Relaxed crystal structures

Gd3HgN (Pm-3m), relaxed in r2SCAN:
{"group": "Pm-3m", "cell": {"a": 4.851}, "sites": [["Gd", "3c", 0, 0.5, 0.5], ["Hg", "1a", 0, 0, 0], ["N", "1b", 0.5, 0.5, 0.5]]}

Lu3AuN (Pm-3m), relaxed in r2SCAN:
{"group": "Pm-3m", "cell": {"a": 4.601}, "sites": [["Lu", "3c", 0, 0.5, 0.5], ["Au", "1a", 0, 0, 0], ["N", "1b", 0.5, 0.5, 0.5]]}

Lu3AuN (Pnma), no spin, relaxed in r2SCAN:
{"group": "Pnma", "cell": {"a": 6.567, "b": 9.088, "c": 6.516}, "sites": [["Au", "4c", 0.0233, 0.25, 0.9879], ["N", "4b", 0, 0, 0.5], ["Lu", "4c", 0.4912, 0.25, 0.0835], ["Lu", "8d", 0.2671, 0.0447, 0.7313]]}

Lu3SnN (Pm-3m), relaxed in r2SCAN:
{"group": "Pm-3m", "cell": {"a": 4.642}, "sites": [["Lu", "3c", 0, 0.5, 0.5], ["Sn", "1a", 0, 0, 0], ["N", "1b", 0.5, 0.5, 0.5]]}

Sc3PtN (P4/mmm), relaxed in r2SCAN:
{"group": "P4/mmm", "cell": {"a": 3.327, "c": 7.349}, "sites": [["Pt", "1c", 0.5, 0.5, 0], ["Sc", "2g", 0, 0, 0.2073], ["Sc", "1d", 0.5, 0.5, 0.5], ["N", "1b", 0, 0, 0.5]]}

Sc3RhN (P4/nmm), relaxed in r2SCAN:
{"group": "P4/nmm", "origin": 2, "cell": {"a": 4.549, "c": 15.506}, "sites": [["Sc", "2c", 0.25, 0.25, 0.0026], ["Rh", "4f", 0.75, 0.25, 0.1054], ["Sc", "2c", 0.25, 0.25, 0.2113], ["Sc", "2c", 0.25, 0.25, 0.8006], ["Sc", "4f", 0.75, 0.25, 0.3573], ["N", "2c", 0.25, 0.25, 0.3521], ["Sc", "2c", 0.25, 0.25, 0.4932], ["N", "2b", 0.75, 0.25, 0.5]]}

Hf3PtN (P4/nmm), relaxed in r2SCAN:
{"group": "P4/nmm", "origin": 2, "cell": {"a": 4.531, "c": 16.02}, "sites": [["Hf", "2c", 0.25, 0.25, 0.0013], ["Pt", "4f", 0.75, 0.25, 0.1082], ["Hf", "2c", 0.25, 0.25, 0.2226], ["Hf", "2c", 0.25, 0.25, 0.7835], ["Hf", "4f", 0.75, 0.25, 0.354], ["N", "2c", 0.25, 0.25, 0.3623], ["Hf", "2c", 0.25, 0.25, 0.4928], ["N", "2b", 0.75, 0.25, 0.5]]}

Lu3SbN (I41/amd), relaxed in r2SCAN:
{"group": "I4_1/amd", "origin": 1, "cell": {"a": 4.563, "c": 41.287}, "sites": [["Lu", "8e", 0, 0, 0.2154], ["Lu", "8e", 0, 0, 0.0983], ["Lu", "8e", 0, 0, 0.4071], ["Sb", "8e", 0, 0, 0.2896], ["N", "8e", 0, 0, 0.1578]]}

Lu3AlN (Pm-3m), relaxed in r2SCAN:
{"group": "Pm-3m", "cell": {"a": 4.608}, "sites": [["Lu", "3c", 0, 0.5, 0.5], ["Al", "1a", 0, 0, 0], ["N", "1b", 0.5, 0.5, 0.5]]}

Lu3GaN (Pm-3m), relaxed in r2SCAN:
{"group": "Pm-3m", "cell": {"a": 4.579}, "sites": [["Lu", "3c", 0, 0.5, 0.5], ["Ga", "1a", 0, 0, 0], ["N", "1b", 0.5, 0.5, 0.5]]}
